Relaxed surfaces of TiCaBr6 (C2)

Miller indices refer to the conventional cell with roughly a = 6.8 Å, b = 11.9 Å, c = 6.6 Å, beta = 110.6°. A slab's termination, or an adsorbate's site, needn't be the most stable one. Unless it was free, the lattice is the bulk crystal's, which may come from another functional.

A (001) slab (18 Br, 3 Ca and 3 Ti atoms), relaxed in r2SCAN+rVV10:
24
Lattice="6.817 0 0 3.4085 5.9384 0 0 0 30.3502" pbc="T T F"
Br 3.498 1.755 7.521
Br 6.918 4.157 7.547
Br 6.543 0.004 7.553
Ti 4.499 0 9.025
Ca 4.5 3.937 9.055
Br 2.456 0.056 10.479
Br 5.542 1.736 10.536
Br 8.884 4.159 10.542
Br 4.256 0.046 13.732
Br 1.189 1.75 13.657
Br 4.636 4.158 13.675
Ti 2.204 0.006 15.175
Ca 9.021 3.936 15.175
Br 0.152 0.046 16.618
Br 3.218 1.75 16.694
Br 6.589 4.158 16.675
Br 5.683 1.736 19.814
Br 9.157 4.159 19.809
Br 1.952 0.056 19.872
Ti 6.725 0 21.325
Ca 6.725 3.937 21.295
Br 4.681 0.004 22.798
Br 7.727 1.755 22.829
Br 4.307 4.157 22.803

A (001) slab (24 Br, 4 Ca and 4 Ti atoms), relaxed in r2SCAN+rVV10 with the first 10 atoms held:
32
Lattice="6.817 0 0 3.4085 5.9384 0 0 0 36.4892" pbc="T T F"
Ti 2.204 0 15.175
Ca 9.021 3.931 15.175
Br 0.146 0.046 16.622
Br 3.223 1.75 16.701
Br 6.589 4.148 16.682
Br 5.695 1.75 19.788
Br 9.146 4.148 19.808
Br 1.955 0.046 19.867
Ti 6.714 0 21.314
Ca 6.714 3.931 21.314
Br 3.496 1.752 7.526
Br 6.912 4.155 7.552
Br 9.947 5.937 7.556
Ti 7.905 5.935 9.03
Ca 4.495 3.936 9.065
Br 2.453 0.056 10.484
Br 5.542 1.733 10.54
Br 8.879 4.155 10.546
Br 4.256 0.045 13.737
Br 1.189 1.746 13.659
Br 4.638 4.154 13.676
Br 4.662 0.045 22.752
Br 7.729 1.746 22.831
Br 4.281 4.154 22.813
Br 3.377 1.733 25.949
Br 6.856 4.155 25.943
Br 6.465 0.056 26.005
Ca 4.423 3.936 27.424
Ti 7.83 5.935 27.459
Br 8.823 4.155 28.937
Br 5.788 5.937 28.933
Br 5.422 1.752 28.963
